Relaxed surfaces of LiGa3Co4Ni4O16 (P-4m2)

Miller indices refer to the conventional cell with roughly a = 5.7 Å, c = 8.2 Å. A slab's termination, or an adsorbate's site, needn't be the most stable one. Unless it was free, the lattice is the bulk crystal's, which may come from another functional.

A (001) slab with OH added as an adsorbate (16 Co, 12 Ga, 1 H, 4 Li, 16 Ni and 65 O atoms, net moment 0.6 μB), relaxed in r2SCAN with the first 57 atoms held:
114
Lattice="8.0813 0 0 0 8.1936 0 0 0 30.0957" pbc="T T F"
Li 4.043 4.1 6.046
O 3.15 0.895 6.743
O 5.211 2.883 6.709
O 0.897 3.213 6.705
O 7.183 4.981 6.706
O 2.87 5.311 6.708
O 4.931 7.299 6.742
Co 5.063 1.007 6.861
O 6.94 1.194 6.926
Co 7.087 3.065 6.858
Co 0.993 5.129 6.858
O 1.14 7 6.927
Co 3.018 7.188 6.862
Ga 1.978 2.03 7.689
Ga 6.103 6.166 7.689
O 5.123 1.064 8.747
O 7.022 3.049 8.741
O 1.059 5.145 8.74
O 2.959 7.129 8.747
O 0.903 0.987 8.789
Ni 7.062 1.03 8.77
O 3.041 3.09 8.847
Ni 5.038 3.092 8.751
Ni 3.043 5.102 8.751
O 5.039 5.104 8.846
Ni 1.019 7.164 8.771
O 7.178 7.208 8.789
Ga 4.041 0 9.823
Ga 0 4.097 9.815
O 7.096 1.005 10.703
O 0.985 7.188 10.703
Ni 1.009 1.013 10.821
Ni 3.013 3.06 10.809
O 4.932 3.102 10.797
O 3.149 5.091 10.797
Ni 5.068 5.134 10.809
Ni 7.072 7.18 10.821
O 2.993 1.042 10.909
O 1.091 3.049 10.891
O 6.991 5.145 10.891
O 5.089 7.151 10.909
Ga 6.038 2.043 11.824
Ga 2.043 6.15 11.824
O 2.912 2.912 12.697
O 5.17 5.282 12.698
Co 3.014 1.045 12.804
O 1.149 1.192 12.785
Co 1.036 3.059 12.795
Co 7.045 5.135 12.795
O 6.932 7.002 12.785
Co 5.068 7.148 12.804
O 4.98 0.909 12.901
O 7.163 3.154 12.873
O 0.918 5.039 12.873
O 3.102 7.285 12.901
Li 0 0 13.823
Li 4.041 4.097 13.773
O 3.122 0.941 14.72
O 0.938 3.185 14.696
O 7.144 5.006 14.695
O 4.96 7.253 14.722
Co 5.077 1.037 14.801
O 5.19 2.905 14.824
Co 7.056 3.052 14.792
Co 1.026 5.14 14.793
O 2.891 5.289 14.818
Co 3.004 7.155 14.802
O 6.951 1.183 14.887
O 1.127 7.011 14.904
Ga 2.007 2.056 15.774
Ga 6.089 6.144 15.775
O 5.117 1.045 16.701
O 7.032 3.05 16.693
O 1.048 5.135 16.686
O 2.943 7.142 16.703
O 0.917 0.999 16.82
Ni 7.057 1.032 16.778
Ni 5.057 3.08 16.772
Ni 3.03 5.116 16.782
Ni 1.031 7.154 16.783
O 7.201 7.203 16.799
O 3.071 3.105 16.872
O 5.023 5.102 16.878
Ga 4.033 -0.001 17.778
Ga 0.012 4.089 17.791
O 7.121 1.003 18.729
O 0.998 7.191 18.717
Ni 1 1.018 18.836
O 2.966 1.07 18.829
Ni 3.024 3.08 18.815
O 4.953 3.104 18.775
O 3.128 5.087 18.808
Ni 5.057 5.128 18.818
O 6.991 5.152 18.842
O 5.105 7.145 18.829
O 1.093 3.052 18.869
Ni 7.096 7.191 18.866
Ga 6.028 2.054 19.877
Ga 2.039 6.15 19.928
O 2.928 2.906 20.644
Co 3.044 1.036 20.72
Co 7.061 5.107 20.733
O 5.182 5.288 20.66
Co 5.055 7.154 20.722
O 1.167 1.217 20.764
Co 1.079 3.094 20.795
O 0.882 5.008 20.844
O 6.9 6.962 20.84
O 4.943 0.882 20.858
O 7.19 3.139 20.865
O 3.155 7.325 20.859
Li 7.959 1.616 22.185
O 1.1 2.921 22.644
H 1.084 3.815 22.997

A (001) slab (16 Co, 12 Ga, 4 Li, 16 Ni and 64 O atoms, net moment 0.1 μB), relaxed in r2SCAN with the first 57 atoms held:
112
Lattice="8.0813 0 0 0 8.1936 0 0 0 30.0957" pbc="T T F"
Li 4.043 4.1 6.046
O 3.15 0.895 6.743
O 5.211 2.883 6.709
O 0.897 3.213 6.705
O 7.183 4.981 6.706
O 2.87 5.311 6.708
O 4.931 7.299 6.742
Co 5.063 1.007 6.861
O 6.94 1.194 6.926
Co 7.087 3.065 6.858
Co 0.993 5.129 6.858
O 1.14 7 6.927
Co 3.018 7.188 6.862
Ga 1.978 2.03 7.689
Ga 6.103 6.166 7.689
O 5.123 1.064 8.747
O 7.022 3.049 8.741
O 1.059 5.145 8.74
O 2.959 7.129 8.747
O 0.903 0.987 8.789
Ni 7.062 1.03 8.77
O 3.041 3.09 8.847
Ni 5.038 3.092 8.751
Ni 3.043 5.102 8.751
O 5.039 5.104 8.846
Ni 1.019 7.164 8.771
O 7.178 7.208 8.789
Ga 4.041 0 9.823
Ga 0 4.097 9.815
O 7.096 1.005 10.703
O 0.985 7.188 10.703
Ni 1.009 1.013 10.821
Ni 3.013 3.06 10.809
O 4.932 3.102 10.797
O 3.149 5.091 10.797
Ni 5.068 5.134 10.809
Ni 7.072 7.18 10.821
O 2.993 1.042 10.909
O 1.091 3.049 10.891
O 6.991 5.145 10.891
O 5.089 7.151 10.909
Ga 6.038 2.043 11.824
Ga 2.043 6.15 11.824
O 2.912 2.912 12.697
O 5.17 5.282 12.698
Co 3.014 1.045 12.804
O 1.149 1.192 12.785
Co 1.036 3.059 12.795
Co 7.045 5.135 12.795
O 6.932 7.002 12.785
Co 5.068 7.148 12.804
O 4.98 0.909 12.901
O 7.163 3.154 12.873
O 0.918 5.039 12.873
O 3.102 7.285 12.901
Li 0 0 13.823
Li 4.041 4.097 13.773
O 3.123 0.941 14.722
O 0.94 3.187 14.695
O 7.143 5.005 14.695
O 4.959 7.25 14.723
Co 5.077 1.038 14.801
O 5.19 2.904 14.813
Co 7.054 3.05 14.791
Co 1.027 5.14 14.792
O 2.891 5.288 14.811
Co 3.005 7.155 14.802
O 6.951 1.185 14.89
O 1.128 7.008 14.903
Ga 2.001 2.053 15.772
Ga 6.087 6.141 15.772
O 5.127 1.044 16.703
O 7.034 3.05 16.687
O 1.048 5.136 16.688
O 2.946 7.143 16.706
O 0.902 0.992 16.8
Ni 7.058 1.034 16.787
Ni 5.053 3.08 16.776
Ni 3.033 5.108 16.775
Ni 1.03 7.154 16.787
O 7.197 7.198 16.798
O 3.061 3.091 16.893
O 5.029 5.102 16.892
Ga 4.039 0.001 17.78
Ga 8.08 4.094 17.773
O 1.001 7.185 18.743
Ni 0.998 1.005 18.845
O 7.085 1.005 18.76
O 1.083 3.033 18.849
Ni 3.023 3.066 18.825
O 4.947 3.109 18.806
O 3.139 5.082 18.807
Ni 5.062 5.126 18.824
O 7 5.161 18.848
Ni 7.085 7.189 18.846
O 2.982 1.048 18.857
O 5.1 7.146 18.854
Ga 6.021 2.066 19.91
Ga 2.064 6.124 19.905
Co 3.047 1.033 20.739
O 2.9 2.903 20.669
Co 1.023 3.092 20.735
Co 7.059 5.104 20.735
O 5.182 5.29 20.667
Co 5.033 7.162 20.737
O 4.937 0.884 20.894
O 1.171 1.215 20.889
O 7.191 3.204 20.856
O 0.891 4.993 20.852
O 6.91 6.98 20.889
O 3.142 7.309 20.889
Li 8.077 0.005 21.55

A (001) slab with O2H added as an adsorbate (16 Co, 12 Ga, 1 H, 4 Li, 16 Ni and 66 O atoms, net moment 0.9 μB), relaxed in r2SCAN with the first 57 atoms held:
115
Lattice="8.0813 0 0 0 8.1936 0 0 0 30.0957" pbc="T T F"
Li 4.043 4.1 6.046
O 3.15 0.895 6.743
O 5.211 2.883 6.709
O 0.897 3.213 6.705
O 7.183 4.981 6.706
O 2.87 5.311 6.708
O 4.931 7.299 6.742
Co 5.063 1.007 6.861
O 6.94 1.194 6.926
Co 7.087 3.065 6.858
Co 0.993 5.129 6.858
O 1.14 7 6.927
Co 3.018 7.188 6.862
Ga 1.978 2.03 7.689
Ga 6.103 6.166 7.689
O 5.123 1.064 8.747
O 7.022 3.049 8.741
O 1.059 5.145 8.74
O 2.959 7.129 8.747
O 0.903 0.987 8.789
Ni 7.062 1.03 8.77
O 3.041 3.09 8.847
Ni 5.038 3.092 8.751
Ni 3.043 5.102 8.751
O 5.039 5.104 8.846
Ni 1.019 7.164 8.771
O 7.178 7.208 8.789
Ga 4.041 0 9.823
Ga 0 4.097 9.815
O 7.096 1.005 10.703
O 0.985 7.188 10.703
Ni 1.009 1.013 10.821
Ni 3.013 3.06 10.809
O 4.932 3.102 10.797
O 3.149 5.091 10.797
Ni 5.068 5.134 10.809
Ni 7.072 7.18 10.821
O 2.993 1.042 10.909
O 1.091 3.049 10.891
O 6.991 5.145 10.891
O 5.089 7.151 10.909
Ga 6.038 2.043 11.824
Ga 2.043 6.15 11.824
O 2.912 2.912 12.697
O 5.17 5.282 12.698
Co 3.014 1.045 12.804
O 1.149 1.192 12.785
Co 1.036 3.059 12.795
Co 7.045 5.135 12.795
O 6.932 7.002 12.785
Co 5.068 7.148 12.804
O 4.98 0.909 12.901
O 7.163 3.154 12.873
O 0.918 5.039 12.873
O 3.102 7.285 12.901
Li 0 0 13.823
Li 4.041 4.097 13.773
O 3.116 0.938 14.72
O 0.934 3.183 14.698
O 7.142 5.019 14.703
O 4.963 7.259 14.715
Co 5.074 1.044 14.802
O 5.186 2.912 14.806
Co 7.052 3.058 14.794
Co 1.028 5.149 14.788
O 1.145 7.012 14.828
Co 3.005 7.16 14.804
O 6.949 1.188 14.907
O 2.903 5.29 14.878
Ga 1.976 2.034 15.775
Ga 6.038 6.13 15.771
O 5.131 1.076 16.709
O 7.031 3.081 16.682
O 1.069 5.169 16.695
O 2.993 7.169 16.693
O 0.854 0.988 16.809
Ni 7.032 1.056 16.791
Ni 5.023 3.087 16.775
Ni 2.992 5.139 16.788
Ni 0.995 7.186 16.784
O 3.017 3.092 16.887
O 4.934 5.087 16.854
O 7.075 7.191 16.866
Ga 0.035 4.078 17.782
Ga 4.067 8.183 17.787
O 7.043 1.018 18.736
O 3.037 5.096 18.746
Ni 2.996 3.052 18.834
O 4.904 3.142 18.819
Ni 5.03 5.124 18.789
O 5.128 7.1 18.836
Ni 7.046 7.143 18.774
O 0.879 7.182 18.822
Ni 0.964 0.98 18.874
O 2.973 1.013 18.853
O 1.084 2.991 18.864
O 7.032 5.09 18.864
Ga 5.99 2.084 19.927
Ga 2.007 6.127 19.946
O 5.175 5.268 20.596
O 6.968 7.003 20.593
Co 3.039 0.983 20.738
O 2.872 2.863 20.685
Co 0.987 3.07 20.759
Co 7.02 5.133 20.765
Co 5.103 7.099 20.817
O 4.939 0.866 20.881
O 1.142 1.168 20.91
O 7.154 3.195 20.9
O 0.87 4.967 20.886
O 3.154 7.274 20.884
Li 7.936 0.028 21.635
O 5.569 6.828 22.612
O 6.465 5.64 22.67
H 5.822 4.951 22.897

A (001) slab with O2H added as an adsorbate (16 Co, 12 Ga, 1 H, 4 Li, 16 Ni and 66 O atoms, net moment 0.8 μB), relaxed in r2SCAN with the first 57 atoms held:
115
Lattice="8.0813 0 0 0 8.1936 0 0 0 30.0957" pbc="T T F"
Li 4.043 4.1 6.046
O 3.15 0.895 6.743
O 5.211 2.883 6.709
O 0.897 3.213 6.705
O 7.183 4.981 6.706
O 2.87 5.311 6.708
O 4.931 7.299 6.742
Co 5.063 1.007 6.861
O 6.94 1.194 6.926
Co 7.087 3.065 6.858
Co 0.993 5.129 6.858
O 1.14 7 6.927
Co 3.018 7.188 6.862
Ga 1.978 2.03 7.689
Ga 6.103 6.166 7.689
O 5.123 1.064 8.747
O 7.022 3.049 8.741
O 1.059 5.145 8.74
O 2.959 7.129 8.747
O 0.903 0.987 8.789
Ni 7.062 1.03 8.77
O 3.041 3.09 8.847
Ni 5.038 3.092 8.751
Ni 3.043 5.102 8.751
O 5.039 5.104 8.846
Ni 1.019 7.164 8.771
O 7.178 7.208 8.789
Ga 4.041 0 9.823
Ga 0 4.097 9.815
O 7.096 1.005 10.703
O 0.985 7.188 10.703
Ni 1.009 1.013 10.821
Ni 3.013 3.06 10.809
O 4.932 3.102 10.797
O 3.149 5.091 10.797
Ni 5.068 5.134 10.809
Ni 7.072 7.18 10.821
O 2.993 1.042 10.909
O 1.091 3.049 10.891
O 6.991 5.145 10.891
O 5.089 7.151 10.909
Ga 6.038 2.043 11.824
Ga 2.043 6.15 11.824
O 2.912 2.912 12.697
O 5.17 5.282 12.698
Co 3.014 1.045 12.804
O 1.149 1.192 12.785
Co 1.036 3.059 12.795
Co 7.045 5.135 12.795
O 6.932 7.002 12.785
Co 5.068 7.148 12.804
O 4.98 0.909 12.901
O 7.163 3.154 12.873
O 0.918 5.039 12.873
O 3.102 7.285 12.901
Li 0 0 13.823
Li 4.041 4.097 13.773
O 3.118 0.939 14.721
O 0.933 3.182 14.698
O 7.139 5.018 14.703
O 4.966 7.256 14.717
Co 5.073 1.042 14.802
O 5.185 2.91 14.806
Co 7.051 3.057 14.792
Co 1.029 5.149 14.785
O 1.146 7.011 14.828
Co 3.006 7.158 14.802
O 6.949 1.186 14.905
O 2.901 5.29 14.85
Ga 1.977 2.033 15.772
Ga 6.039 6.126 15.784
O 5.135 1.073 16.711
O 7.027 3.071 16.679
O 1.059 5.168 16.69
O 2.998 7.164 16.696
O 0.851 0.983 16.802
Ni 7.034 1.048 16.785
Ni 5.023 3.091 16.773
Ni 2.998 5.131 16.785
Ni 0.999 7.18 16.782
O 3.016 3.088 16.89
O 4.949 5.088 16.878
O 7.076 7.194 16.882
Ga 0.032 4.078 17.761
Ga 4.079 8.169 17.791
O 7.05 1.011 18.727
O 2.97 1.005 18.847
Ni 2.992 3.049 18.826
O 4.901 3.131 18.811
O 3.06 5.092 18.779
Ni 5.026 5.126 18.838
O 7.005 5.101 18.832
Ni 7.053 7.147 18.805
O 0.88 7.168 18.825
Ni 0.967 0.97 18.866
O 1.075 2.993 18.851
O 5.146 7.111 18.867
Ga 6.004 2.089 19.881
Ga 2.023 6.126 19.941
Co 3.026 0.992 20.725
O 2.87 2.858 20.673
Co 1.003 3.042 20.748
Co 7.081 5.082 20.708
O 5.217 5.293 20.696
O 6.986 6.979 20.657
Co 5.104 7.15 20.846
O 4.928 0.91 20.859
O 1.132 1.159 20.896
O 7.174 3.185 20.862
O 0.884 4.946 20.868
O 3.165 7.292 20.856
Li 7.92 0.021 21.758
H 5.703 0.785 22.607
O 5.323 7.147 22.634
O 6.22 0.033 22.964
